Relaxed crystal structures

LiIO3 (R-3), relaxed in r2SCAN+rVV10:
{"group": "R-3", "cell": {"a": 5.14, "c": 17.919}, "sites": [["Li", "6c", 0, 0, 0.3357], ["I", "6c", 0, 0, 0.1093], ["O", "18f", 0.3234, 0.004, 0.0681]]}

GaAsO3 (P21), relaxed in r2SCAN+rVV10:
{"group": "P2_1", "cell": {"a": 4.583, "b": 5.004, "c": 5.82, "beta": 88.9}, "sites": [["Ga", "2a", 0.2119, 0, 0.061], ["As", "2a", 0.28, 0.537, 0.3384], ["O", "2a", 0.0343, 0.3394, 0.1559], ["O", "2a", 0.0866, 0.8365, 0.34], ["O", "2a", 0.5164, 0.1765, 0.9071]]}

GaAsO3 (P-31c), relaxed in r2SCAN+rVV10:
{"group": "P-31c", "cell": {"a": 4.882, "c": 12.654}, "sites": [["Ga", "2a", 0, 0, 0.25], ["Ga", "2d", "2/3", "1/3", 0.25], ["As", "4f", "1/3", "2/3", 0.0991], ["O", "12i", 0.6638, 0.6669, 0.3363]]}
